Relaxed structures from a DFT study of these cases:
- a 2-atom Sn cluster on α-cristobalite SiO2(101) with 4.9 F per nm²
- a single Sn adatom on α-cristobalite SiO2(101) with 4.9 F per nm²
- a 3-atom Sn cluster on α-cristobalite SiO2(101) with 4.9 F per nm²
- a 4-atom Sn cluster on α-cristobalite SiO2(101) with 4.9 F per nm²
- a 5-atom Sn cluster on α-cristobalite SiO2(101) with 4.9 F per nm²
- a 6-atom Sn cluster on α-cristobalite SiO2(101) with 4.9 F per nm²

They can include metastable forms and reference structures, such as a clean host or a free molecule. Learned potentials proposed many of the starting structures, and made any amorphous part.

A slab (F8H8O56Si32Sn5), relaxed in r2SCAN+rVV10 with the first 40 atoms held:
109
Lattice="12.8567 0 0 -2.0524 12.6918 0 0 0 26.7" pbc="T T F"
H 7.08 2.814 2
H 3.353 5.987 2
H -0.375 9.16 2
H 8.755 12.333 2
H 1.73 0.184 2.474
H 10.859 3.357 2.474
H 7.132 6.53 2.474
H 3.405 9.703 2.474
O 5.86 1.102 3.332
O 2.133 4.275 3.332
O 11.262 7.448 3.332
O 7.535 10.621 3.332
Si 6.589 2.542 3.355
Si 2.862 5.715 3.355
Si -0.866 8.888 3.355
Si 8.264 12.061 3.355
Si 2.254 0.294 3.843
O 9.267 0.518 3.774
Si 11.383 3.467 3.843
O 5.539 3.691 3.774
Si 7.656 6.64 3.843
O 1.812 6.864 3.774
Si 3.929 9.813 3.843
O 10.941 10.037 3.774
O 0 2.816 3.898
O 9.129 5.989 3.898
O 5.402 9.162 3.898
O 1.675 12.335 3.898
Si 5.232 0.017 4.345
O 2.383 1.84 4.29
Si 1.505 3.19 4.345
O 11.512 5.013 4.29
Si 10.634 6.363 4.345
O 7.785 8.186 4.29
Si 6.907 9.536 4.345
O 4.058 11.359 4.29
O 7.806 2.578 4.414
O 4.078 5.75 4.414
O 0.351 8.923 4.414
O 9.48 12.096 4.414
Si 9.104 1.719 4.845
Si 5.376 4.891 4.846
Si 1.649 8.064 4.846
Si 10.778 11.238 4.846
O 10.408 2.674 4.866
O 6.68 5.846 4.866
O 2.953 9.019 4.866
O -0.774 12.192 4.865
O 5.261 0.644 5.835
O 1.542 3.833 5.827
O 10.662 6.989 5.835
O 6.936 10.163 5.835
O 8.902 1.125 6.33
O 5.174 4.296 6.331
O 1.446 7.47 6.331
O 10.577 10.646 6.332
Si 4.711 0.365 7.325
O 0.246 2.097 7.265
Si 0.98 3.538 7.309
O 9.362 5.28 7.325
Si 10.108 6.714 7.324
O 5.646 8.45 7.322
Si 6.384 9.887 7.325
O 1.924 11.618 7.324
O 3.662 1.518 7.737
O -0.073 4.684 7.732
O 9.065 7.873 7.734
O 5.335 11.039 7.738
Si 9.513 1.276 7.82
Si 5.781 4.445 7.823
Si 2.055 7.615 7.822
Si -1.669 10.796 7.822
O 10.987 0.623 7.884
O 7.251 3.784 7.895
O 3.528 6.959 7.887
O -0.198 10.138 7.889
O 9.655 2.829 8.239
O 5.927 5.998 8.242
O 2.196 9.166 8.248
O -1.526 12.351 8.239
Si 12.499 1.001 8.28
Si 8.759 4.162 8.314
Si 5.035 7.334 8.309
Si 1.311 10.506 8.314
O 5.926 0.409 8.385
O 2.185 3.568 8.381
O 11.324 6.748 8.384
O 7.598 9.928 8.387
O 8.531 0.497 8.827
Si 3.493 2.725 8.796
O 4.792 3.673 8.832
Si -0.231 5.892 8.794
O 1.074 6.831 8.83
Si 8.903 9.078 8.799
O 10.208 10.014 8.831
Si 5.176 12.248 8.798
F 12.563 1.622 9.725
F 8.795 4.726 9.78
F 5.068 7.9 9.776
F 1.346 11.072 9.78
F 3.285 2.143 10.235
F -0.439 5.305 10.231
F 8.692 8.478 10.232
F 4.965 11.662 10.236
Sn 10.004 1.414 12.153
Sn 10.886 11.814 12.168
Sn 8.142 11.329 12.51
Sn 12.272 1.306 13.79
Sn 8.711 12.066 15.16

A slab (F8H8O56Si32Sn5), relaxed in r2SCAN+rVV10 with the first 40 atoms held:
109
Lattice="12.8567 0 0 -2.0524 12.6918 0 0 0 26.7" pbc="T T F"
H 7.08 2.814 2
H 3.353 5.987 2
H -0.375 9.16 2
H 8.755 12.333 2
H 1.73 0.184 2.474
H 10.859 3.357 2.474
H 7.132 6.53 2.474
H 3.405 9.703 2.474
O 5.86 1.102 3.332
O 2.133 4.275 3.332
O 11.262 7.448 3.332
O 7.535 10.621 3.332
Si 6.589 2.542 3.355
Si 2.862 5.715 3.355
Si -0.866 8.888 3.355
Si 8.264 12.061 3.355
Si 2.254 0.294 3.843
O 9.267 0.518 3.774
Si 11.383 3.467 3.843
O 5.539 3.691 3.774
Si 7.656 6.64 3.843
O 1.812 6.864 3.774
Si 3.929 9.813 3.843
O 10.941 10.037 3.774
O 0 2.816 3.898
O 9.129 5.989 3.898
O 5.402 9.162 3.898
O 1.675 12.335 3.898
Si 5.232 0.017 4.345
O 2.383 1.84 4.29
Si 1.505 3.19 4.345
O 11.512 5.013 4.29
Si 10.634 6.363 4.345
O 7.785 8.186 4.29
Si 6.907 9.536 4.345
O 4.058 11.359 4.29
O 7.806 2.578 4.414
O 4.078 5.75 4.414
O 0.351 8.923 4.414
O 9.48 12.096 4.414
Si 9.103 1.719 4.845
Si 5.376 4.892 4.846
Si 1.65 8.065 4.848
Si 10.778 11.238 4.846
O 10.408 2.674 4.866
O 6.681 5.846 4.866
O 2.953 9.02 4.866
O -0.774 12.192 4.866
O 5.268 0.649 5.831
O 1.531 3.818 5.834
O 10.66 6.996 5.832
O 6.943 10.172 5.83
O 8.899 1.124 6.33
O 5.172 4.3 6.332
O 1.457 7.477 6.339
O 10.573 10.643 6.33
Si 4.701 0.365 7.313
O 0.23 2.112 7.323
Si 0.981 3.542 7.326
O 9.387 5.277 7.329
Si 10.113 6.719 7.323
O 5.654 8.436 7.283
Si 6.381 9.879 7.313
O 1.908 11.62 7.29
O 3.654 1.519 7.721
O -0.059 4.704 7.742
O 9.062 7.869 7.739
O 5.327 11.027 7.729
Si 9.507 1.27 7.821
Si 5.785 4.442 7.822
Si 2.063 7.633 7.832
Si -1.676 10.796 7.822
O 10.978 0.61 7.891
O 7.262 3.793 7.877
O 3.535 6.981 7.914
O -0.206 10.135 7.889
O 9.653 2.821 8.245
O 5.925 5.994 8.248
O -1.529 12.35 8.236
Si 12.485 0.991 8.31
Si 8.766 4.161 8.311
Si 5.054 7.342 8.306
O 2.195 9.187 8.252
Si 1.301 10.522 8.301
O 5.911 0.392 8.382
O 2.199 3.572 8.382
O 11.337 6.774 8.373
O 7.588 9.921 8.384
O 8.519 0.49 8.826
Si 3.502 2.719 8.795
O 4.816 3.643 8.826
Si -0.227 5.914 8.796
O 1.083 6.848 8.842
Si 8.896 9.077 8.798
O 10.194 10.025 8.833
Si 5.166 12.238 8.786
F 1.337 11.132 9.75
F 12.518 1.553 9.778
F 8.795 4.724 9.778
F 5.14 7.958 9.75
F 3.298 2.096 10.219
F -0.466 5.334 10.233
F 8.688 8.495 10.238
F 4.963 11.65 10.227
Sn 2.805 5.344 11.734
Sn 2.029 8.582 12.32
Sn 4.458 9.723 13.128
Sn 4.323 6.943 13.433
Sn 0.976 6.364 13.664

A slab (F8H8O56Si32Sn5), relaxed in r2SCAN+rVV10 with the first 40 atoms held:
109
Lattice="12.8567 0 0 -2.0524 12.6918 0 0 0 26.7" pbc="T T F"
H 7.08 2.814 2
H 3.353 5.987 2
H -0.375 9.16 2
H 8.755 12.333 2
H 1.73 0.184 2.474
H 10.859 3.357 2.474
H 7.132 6.53 2.474
H 3.405 9.703 2.474
O 5.86 1.102 3.332
O 2.133 4.275 3.332
O 11.262 7.448 3.332
O 7.535 10.621 3.332
Si 6.589 2.542 3.355
Si 2.862 5.715 3.355
Si -0.866 8.888 3.355
Si 8.264 12.061 3.355
Si 2.254 0.294 3.843
O 9.267 0.518 3.774
Si 11.383 3.467 3.843
O 5.539 3.691 3.774
Si 7.656 6.64 3.843
O 1.812 6.864 3.774
Si 3.929 9.813 3.843
O 10.941 10.037 3.774
O 0 2.816 3.898
O 9.129 5.989 3.898
O 5.402 9.162 3.898
O 1.675 12.335 3.898
Si 5.232 0.017 4.345
O 2.383 1.84 4.29
Si 1.505 3.19 4.345
O 11.512 5.013 4.29
Si 10.634 6.363 4.345
O 7.785 8.186 4.29
Si 6.907 9.536 4.345
O 4.058 11.359 4.29
O 7.806 2.578 4.414
O 4.078 5.75 4.414
O 0.351 8.923 4.414
O 9.48 12.096 4.414
Si 9.104 1.719 4.846
Si 5.376 4.892 4.846
Si 1.649 8.064 4.846
Si 10.778 11.238 4.845
O 10.408 2.674 4.866
O 6.68 5.846 4.866
O 2.953 9.019 4.866
O -0.774 12.192 4.865
O 5.259 0.643 5.835
O 1.542 3.833 5.827
O 10.66 6.989 5.835
O 6.937 10.162 5.835
O 8.908 1.126 6.332
O 5.173 4.296 6.331
O 1.444 7.47 6.33
O 10.575 10.647 6.331
Si 4.706 0.365 7.324
O 0.243 2.095 7.261
Si 0.976 3.536 7.308
O 9.356 5.281 7.32
Si 10.103 6.714 7.323
O 5.641 8.45 7.321
Si 6.381 9.887 7.324
O 1.919 11.617 7.322
O 3.656 1.518 7.734
O -0.077 4.682 7.729
O 9.06 7.872 7.734
O 5.333 11.042 7.732
Si 9.512 1.28 7.826
Si 5.777 4.445 7.824
Si 2.052 7.614 7.822
Si -1.671 10.795 7.822
O 10.986 0.628 7.899
O 7.247 3.784 7.896
O 3.525 6.959 7.888
O -0.2 10.136 7.888
O 9.652 2.834 8.242
O 5.923 5.999 8.242
O 2.193 9.166 8.248
O -1.527 12.35 8.238
Si 12.502 1.001 8.282
Si 8.754 4.165 8.313
Si 5.032 7.334 8.309
Si 1.307 10.505 8.313
O 5.919 0.408 8.386
O 2.18 3.566 8.381
O 11.32 6.745 8.383
O 7.594 9.927 8.388
O 8.523 0.501 8.826
Si 3.489 2.724 8.795
O 4.787 3.673 8.831
Si -0.235 5.89 8.791
O 1.07 6.829 8.828
Si 8.9 9.077 8.799
O 10.206 10.012 8.828
Si 5.171 12.249 8.793
F 12.59 1.63 9.724
F 8.79 4.736 9.778
F 5.066 7.902 9.775
F 1.343 11.074 9.778
F 3.282 2.139 10.233
F -0.443 5.3 10.228
F 8.691 8.48 10.232
F 4.963 11.658 10.23
Sn 8.02 11.696 12.142
Sn 10.315 1.802 12.218
Sn 10.828 11.796 12.192
Sn 12.278 1.085 14.079
Sn 8.292 11.918 14.922

A slab (F8H8O56Si32Sn5), relaxed in r2SCAN+rVV10 with the first 40 atoms held:
109
Lattice="12.8567 0 0 -2.0524 12.6918 0 0 0 26.7" pbc="T T F"
H 7.08 2.814 2
H 3.353 5.987 2
H -0.375 9.16 2
H 8.755 12.333 2
H 1.73 0.184 2.474
H 10.859 3.357 2.474
H 7.132 6.53 2.474
H 3.405 9.703 2.474
O 5.86 1.102 3.332
O 2.133 4.275 3.332
O 11.262 7.448 3.332
O 7.535 10.621 3.332
Si 6.589 2.542 3.355
Si 2.862 5.715 3.355
Si -0.866 8.888 3.355
Si 8.264 12.061 3.355
Si 2.254 0.294 3.843
O 9.267 0.518 3.774
Si 11.383 3.467 3.843
O 5.539 3.691 3.774
Si 7.656 6.64 3.843
O 1.812 6.864 3.774
Si 3.929 9.813 3.843
O 10.941 10.037 3.774
O 0 2.816 3.898
O 9.129 5.989 3.898
O 5.402 9.162 3.898
O 1.675 12.335 3.898
Si 5.232 0.017 4.345
O 2.383 1.84 4.29
Si 1.505 3.19 4.345
O 11.512 5.013 4.29
Si 10.634 6.363 4.345
O 7.785 8.186 4.29
Si 6.907 9.536 4.345
O 4.058 11.359 4.29
O 7.806 2.578 4.414
O 4.078 5.75 4.414
O 0.351 8.923 4.414
O 9.48 12.096 4.414
Si 9.105 1.719 4.847
Si 5.376 4.891 4.846
Si 1.649 8.064 4.846
Si 10.778 11.237 4.845
O 10.408 2.675 4.865
O 6.68 5.846 4.866
O 2.953 9.019 4.866
O -0.774 12.191 4.866
O 5.255 0.645 5.834
O 1.54 3.827 5.83
O 10.661 6.998 5.831
O 6.941 10.161 5.834
O 8.916 1.131 6.336
O 5.172 4.298 6.332
O 1.443 7.47 6.33
O 10.571 10.643 6.33
Si 4.694 0.373 7.321
O 0.233 2.106 7.283
Si 0.973 3.543 7.313
O 9.348 5.287 7.294
Si 10.095 6.721 7.316
O 5.627 8.457 7.318
Si 6.373 9.89 7.318
O 1.899 11.629 7.322
O 3.651 1.533 7.73
O -0.076 4.697 7.722
O 9.057 7.882 7.732
O 5.324 11.052 7.705
Si 9.509 1.29 7.835
Si 5.773 4.454 7.826
Si 2.045 7.622 7.824
Si -1.68 10.798 7.822
O 10.983 0.639 7.93
O 7.242 3.794 7.904
O 3.516 6.963 7.897
O -0.211 10.133 7.894
O 9.643 2.846 8.246
O 5.919 6.009 8.238
O 2.189 9.176 8.239
O -1.527 12.353 8.229
Si 12.504 1.005 8.304
Si 8.751 4.183 8.305
Si 5.025 7.342 8.311
Si 1.296 10.511 8.312
O 5.908 0.411 8.383
O 2.177 3.578 8.387
O 11.306 6.746 8.383
O 7.579 9.931 8.389
O 8.513 0.498 8.822
Si 3.486 2.735 8.797
O 4.782 3.684 8.834
Si -0.243 5.899 8.788
O 1.056 6.847 8.831
Si 8.889 9.086 8.799
O 10.189 10.032 8.834
Si 5.16 12.248 8.777
F -0.243 1.604 9.754
F 8.805 4.794 9.753
F 5.064 7.91 9.776
F 1.334 11.075 9.778
F 3.283 2.143 10.233
F -0.451 5.302 10.223
F 8.684 8.492 10.233
F 4.951 11.633 10.204
Sn 8.082 12.308 12.038
Sn 7.396 2.09 12.217
Sn 10.184 2.416 12.211
Sn 8.122 0.007 13.942
Sn 9.918 1.921 14.956

A slab (F8H8O56Si32Sn5), relaxed in PBEsol with the first 40 atoms held:
109
Lattice="12.8567 0 0 -2.0524 12.6918 0 0 0 26.7" pbc="T T F"
H 7.08 2.814 2
H 3.353 5.987 2
H -0.375 9.16 2
H 8.755 12.333 2
H 1.73 0.184 2.474
H 10.859 3.357 2.474
H 7.132 6.53 2.474
H 3.405 9.703 2.474
O 5.86 1.102 3.332
O 2.133 4.275 3.332
O 11.262 7.448 3.332
O 7.535 10.621 3.332
Si 6.589 2.542 3.355
Si 2.862 5.715 3.355
Si -0.866 8.888 3.355
Si 8.264 12.061 3.355
Si 2.254 0.294 3.843
O 9.267 0.518 3.774
Si 11.383 3.467 3.843
O 5.539 3.691 3.774
Si 7.656 6.64 3.843
O 1.812 6.864 3.774
Si 3.929 9.813 3.843
O 10.941 10.037 3.774
O 0 2.816 3.898
O 9.129 5.989 3.898
O 5.402 9.162 3.898
O 1.675 12.335 3.898
Si 5.232 0.017 4.345
O 2.383 1.84 4.29
Si 1.505 3.19 4.345
O 11.512 5.013 4.29
Si 10.634 6.363 4.345
O 7.785 8.186 4.29
Si 6.907 9.536 4.345
O 4.058 11.359 4.29
O 7.806 2.578 4.414
O 4.078 5.75 4.414
O 0.351 8.923 4.414
O 9.48 12.096 4.414
Si 9.106 1.718 4.858
O 10.414 2.675 4.883
Si 5.379 4.891 4.859
O 6.687 5.848 4.882
Si 1.652 8.063 4.86
O 2.959 9.021 4.882
Si 10.781 11.237 4.858
O -0.768 12.194 4.882
O 5.266 0.641 5.845
O 1.534 3.809 5.847
O 10.66 6.987 5.844
O 6.942 10.166 5.843
O 8.902 1.13 6.354
O 5.173 4.305 6.355
O 1.457 7.481 6.361
O 10.575 10.649 6.354
Si 4.709 0.372 7.342
Si 10.121 6.725 7.349
O 5.651 8.444 7.333
Si 6.389 9.887 7.339
O 1.904 11.628 7.345
O 0.231 2.119 7.372
Si 0.988 3.551 7.351
O 9.385 5.283 7.378
O 3.661 1.537 7.745
O -0.057 4.721 7.755
O 9.066 7.884 7.757
O 5.331 11.044 7.751
O 10.983 0.601 7.925
Si 9.514 1.278 7.852
O 7.264 3.782 7.913
Si 5.791 4.453 7.852
O 3.538 6.967 7.942
Si 2.067 7.637 7.861
O -0.202 10.124 7.924
Si -1.67 10.804 7.852
O 9.673 2.83 8.289
O 5.947 6.005 8.289
O 2.216 9.192 8.293
O -1.507 12.358 8.28
O 5.92 0.415 8.418
Si 12.488 0.994 8.365
O 2.206 3.601 8.418
Si 8.767 4.164 8.366
O 11.345 6.796 8.406
Si 5.052 7.346 8.36
O 7.598 9.944 8.416
Si 1.303 10.521 8.359
Si 3.507 2.733 8.832
Si -0.22 5.921 8.83
Si 8.903 9.086 8.833
Si 5.174 12.247 8.826
O 8.53 0.505 8.875
O 4.82 3.67 8.878
O 1.092 6.86 8.893
O 10.204 10.039 8.881
F 12.511 1.541 9.846
F 8.784 4.712 9.847
F 5.113 7.935 9.824
F 1.33 11.101 9.828
F 3.295 2.119 10.267
F -0.459 5.33 10.272
F 8.69 8.498 10.279
F 4.966 11.657 10.274
Sn 2.725 5.323 12.078
Sn 1.915 8.549 12.708
Sn 4.346 9.712 13.466
Sn 4.248 6.931 13.764
Sn 0.922 6.307 14.049

A slab (F8H8O56Si32Sn5), relaxed in rev-vdW-DF2 with the first 40 atoms held:
109
Lattice="12.8567 0 0 -2.0524 12.6918 0 0 0 26.7" pbc="T T F"
H 7.08 2.814 2
H 3.353 5.987 2
H -0.375 9.16 2
H 8.755 12.333 2
H 1.73 0.184 2.474
H 10.859 3.357 2.474
H 7.132 6.53 2.474
H 3.405 9.703 2.474
O 5.86 1.102 3.332
O 2.133 4.275 3.332
O 11.262 7.448 3.332
O 7.535 10.621 3.332
Si 6.589 2.542 3.355
Si 2.862 5.715 3.355
Si -0.866 8.888 3.355
Si 8.264 12.061 3.355
Si 2.254 0.294 3.843
O 9.267 0.518 3.774
Si 11.383 3.467 3.843
O 5.539 3.691 3.774
Si 7.656 6.64 3.843
O 1.812 6.864 3.774
Si 3.929 9.813 3.843
O 10.941 10.037 3.774
O 0 2.816 3.898
O 9.129 5.989 3.898
O 5.402 9.162 3.898
O 1.675 12.335 3.898
Si 5.232 0.017 4.345
O 2.383 1.84 4.29
Si 1.505 3.19 4.345
O 11.512 5.013 4.29
Si 10.634 6.363 4.345
O 7.785 8.186 4.29
Si 6.907 9.536 4.345
O 4.058 11.359 4.29
O 7.806 2.578 4.414
O 4.078 5.75 4.414
O 0.351 8.923 4.414
O 9.48 12.096 4.414
Si 9.105 1.715 4.864
O 10.415 2.675 4.893
Si 5.377 4.888 4.865
O 6.688 5.847 4.892
Si 1.651 8.06 4.867
O 2.961 9.021 4.892
Si 10.779 11.234 4.865
O -0.767 12.193 4.892
O 5.269 0.653 5.843
O 1.533 3.823 5.846
O 10.659 7 5.843
O 6.941 10.175 5.843
O 8.891 1.112 6.356
O 5.161 4.288 6.358
O 1.447 7.464 6.365
O 10.564 10.631 6.357
Si 4.687 0.365 7.33
O 0.22 2.102 7.337
Si 0.968 3.546 7.343
O 9.374 5.267 7.344
Si 10.098 6.722 7.34
O 5.641 8.426 7.304
Si 6.366 9.882 7.332
O 1.897 11.607 7.306
O 3.622 1.522 7.728
O -0.092 4.708 7.748
O 9.029 7.873 7.75
O 5.295 11.032 7.742
O 10.979 0.571 7.926
Si 9.507 1.255 7.857
O 7.26 3.751 7.912
Si 5.784 4.426 7.858
O 3.534 6.935 7.946
Si 2.061 7.614 7.868
O -0.205 10.094 7.925
Si -1.675 10.78 7.857
Si 12.489 0.98 8.348
O 9.679 2.813 8.285
Si 8.768 4.149 8.349
O 5.95 5.984 8.29
Si 5.053 7.329 8.347
O 2.222 9.174 8.294
Si 1.306 10.508 8.341
O -1.502 12.341 8.277
O 5.889 0.409 8.424
O 2.178 3.591 8.425
O 11.316 6.792 8.413
O 7.567 9.939 8.425
Si 3.479 2.712 8.83
Si -0.25 5.908 8.833
Si 8.874 9.073 8.837
Si 5.145 12.235 8.826
O 8.511 0.486 8.877
O 4.804 3.638 8.877
O 1.074 6.839 8.895
O 10.187 10.019 8.884
F 12.522 1.554 9.826
F 8.792 4.724 9.827
F 5.127 7.949 9.804
F 1.341 11.126 9.8
F 3.266 2.073 10.26
F -0.495 5.303 10.274
F 8.661 8.472 10.282
F 4.936 11.631 10.274
Sn 2.772 5.311 11.944
Sn 1.928 8.583 12.521
Sn 4.374 9.784 13.298
Sn 4.299 6.973 13.618
Sn 0.925 6.327 13.901

A slab (F8H8O56Si32Sn5), relaxed in PBEsol with the first 40 atoms held:
109
Lattice="12.8567 0 0 -2.0524 12.6918 0 0 0 26.7" pbc="T T F"
H 7.08 2.814 2
H 3.353 5.987 2
H -0.375 9.16 2
H 8.755 12.333 2
H 1.73 0.184 2.474
H 10.859 3.357 2.474
H 7.132 6.53 2.474
H 3.405 9.703 2.474
O 5.86 1.102 3.332
O 2.133 4.275 3.332
O 11.262 7.448 3.332
O 7.535 10.621 3.332
Si 6.589 2.542 3.355
Si 2.862 5.715 3.355
Si -0.866 8.888 3.355
Si 8.264 12.061 3.355
Si 2.254 0.294 3.843
O 9.267 0.518 3.774
Si 11.383 3.467 3.843
O 5.539 3.691 3.774
Si 7.656 6.64 3.843
O 1.812 6.864 3.774
Si 3.929 9.813 3.843
O 10.941 10.037 3.774
O 0 2.816 3.898
O 9.129 5.989 3.898
O 5.402 9.162 3.898
O 1.675 12.335 3.898
Si 5.232 0.017 4.345
O 2.383 1.84 4.29
Si 1.505 3.19 4.345
O 11.512 5.013 4.29
Si 10.634 6.363 4.345
O 7.785 8.186 4.29
Si 6.907 9.536 4.345
O 4.058 11.359 4.29
O 7.806 2.578 4.414
O 4.078 5.75 4.414
O 0.351 8.923 4.414
O 9.48 12.096 4.414
Si 9.108 1.718 4.86
O 10.414 2.676 4.881
Si 5.379 4.891 4.858
O 6.686 5.848 4.882
Si 1.652 8.064 4.858
O 2.959 9.021 4.882
Si 10.781 11.237 4.858
O -0.768 12.194 4.882
O 5.258 0.637 5.847
O 1.539 3.818 5.843
O 10.662 6.989 5.845
O 6.938 10.155 5.846
O 8.914 1.135 6.36
O 5.175 4.304 6.355
O 1.446 7.476 6.354
O 10.575 10.65 6.354
Si 4.705 0.379 7.348
O 0.228 2.112 7.337
Si 0.979 3.549 7.339
O 9.347 5.291 7.348
Si 10.104 6.725 7.343
Si 6.38 9.899 7.345
O 5.625 8.466 7.365
O 1.9 11.636 7.37
O 3.658 1.548 7.747
O -0.072 4.714 7.742
O 9.061 7.896 7.748
O 5.332 11.071 7.734
Si 9.513 1.294 7.865
O 7.247 3.783 7.939
Si 5.779 4.463 7.856
O 3.521 6.953 7.932
Si 2.052 7.631 7.854
O -0.206 10.125 7.929
Si -1.673 10.807 7.853
O 10.983 0.621 7.959
O 9.665 2.85 8.292
O 5.94 6.018 8.281
O 2.212 9.185 8.284
O -1.508 12.362 8.276
O 5.919 0.435 8.419
Si 12.499 1.006 8.361
O 2.185 3.599 8.42
Si 8.754 4.181 8.363
O 11.315 6.768 8.418
Si 5.027 7.346 8.366
O 7.59 9.953 8.421
Si 1.3 10.515 8.367
Si 3.493 2.743 8.831
Si -0.235 5.909 8.825
Si 8.896 9.092 8.831
Si 5.17 12.261 8.823
O 8.525 0.519 8.882
O 4.792 3.699 8.882
O 1.066 6.862 8.878
O 10.198 10.045 8.882
F 12.574 1.583 9.83
F 8.794 4.761 9.832
F 5.057 7.9 9.844
F 1.327 11.066 9.847
F 3.284 2.147 10.273
F -0.446 5.309 10.268
F 8.686 8.495 10.273
F 4.955 11.65 10.26
Sn 8.043 12.297 12.457
Sn 10.153 2.403 12.611
Sn 7.368 2.081 12.656
Sn 6.037 12.68 14.365
Sn 9.893 1.9 15.352

A slab (F8H8O56Si32Sn5), relaxed in rev-vdW-DF2 with the first 40 atoms held:
109
Lattice="12.8567 0 0 -2.0524 12.6918 0 0 0 26.7" pbc="T T F"
H 7.08 2.814 2
H 3.353 5.987 2
H -0.375 9.16 2
H 8.755 12.333 2
H 1.73 0.184 2.474
H 10.859 3.357 2.474
H 7.132 6.53 2.474
H 3.405 9.703 2.474
O 5.86 1.102 3.332
O 2.133 4.275 3.332
O 11.262 7.448 3.332
O 7.535 10.621 3.332
Si 6.589 2.542 3.355
Si 2.862 5.715 3.355
Si -0.866 8.888 3.355
Si 8.264 12.061 3.355
Si 2.254 0.294 3.843
O 9.267 0.518 3.774
Si 11.383 3.467 3.843
O 5.539 3.691 3.774
Si 7.656 6.64 3.843
O 1.812 6.864 3.774
Si 3.929 9.813 3.843
O 10.941 10.037 3.774
O 0 2.816 3.898
O 9.129 5.989 3.898
O 5.402 9.162 3.898
O 1.675 12.335 3.898
Si 5.232 0.017 4.345
O 2.383 1.84 4.29
Si 1.505 3.19 4.345
O 11.512 5.013 4.29
Si 10.634 6.363 4.345
O 7.785 8.186 4.29
Si 6.907 9.536 4.345
O 4.058 11.359 4.29
O 7.806 2.578 4.414
O 4.078 5.75 4.414
O 0.351 8.923 4.414
O 9.48 12.096 4.414
Si 9.106 1.715 4.866
O 10.415 2.676 4.891
Si 5.377 4.888 4.865
O 6.688 5.847 4.892
Si 1.65 8.061 4.864
O 2.961 9.02 4.892
Si 10.779 11.233 4.864
O -0.766 12.193 4.892
O 5.256 0.649 5.846
O 1.539 3.831 5.842
O 10.663 7.002 5.844
O 6.941 10.166 5.846
O 8.905 1.118 6.363
O 5.162 4.286 6.358
O 1.435 7.458 6.356
O 10.562 10.63 6.356
Si 4.682 0.374 7.339
O 0.219 2.095 7.3
Si 0.958 3.544 7.33
O 9.338 5.273 7.309
Si 10.082 6.72 7.333
O 5.617 8.447 7.332
Si 6.36 9.893 7.335
O 1.889 11.618 7.336
O 3.621 1.535 7.741
O -0.108 4.7 7.735
O 9.025 7.884 7.741
O 5.295 11.057 7.718
Si 9.507 1.271 7.87
O 7.243 3.751 7.936
Si 5.773 4.437 7.861
O 3.517 6.923 7.932
Si 2.046 7.606 7.859
O -0.211 10.092 7.929
Si -1.679 10.782 7.857
O 10.981 0.593 7.962
Si 12.504 0.991 8.342
O 9.669 2.834 8.289
Si 8.755 4.168 8.343
O 5.946 5.998 8.279
Si 5.029 7.33 8.349
O 2.216 9.167 8.281
O -1.502 12.343 8.27
O 5.889 0.428 8.425
O 2.156 3.592 8.427
O 11.285 6.761 8.425
O 7.56 9.947 8.429
Si 1.3 10.499 8.35
Si 3.465 2.728 8.835
Si -0.263 5.894 8.828
Si 8.868 9.079 8.835
Si 5.141 12.243 8.82
O 8.506 0.494 8.879
O 4.775 3.677 8.885
O 1.049 6.84 8.88
O 10.181 10.024 8.884
F -0.256 1.6 9.803
F 8.802 4.787 9.802
F 5.067 7.911 9.824
F 1.336 11.077 9.826
F 3.255 2.119 10.277
F -0.476 5.28 10.27
F 8.657 8.466 10.276
F 4.922 11.609 10.252
Sn 8.088 12.303 12.232
Sn 7.364 2.119 12.407
Sn 10.181 2.44 12.4
Sn 8.089 0.001 14.134
Sn 9.899 1.93 15.168
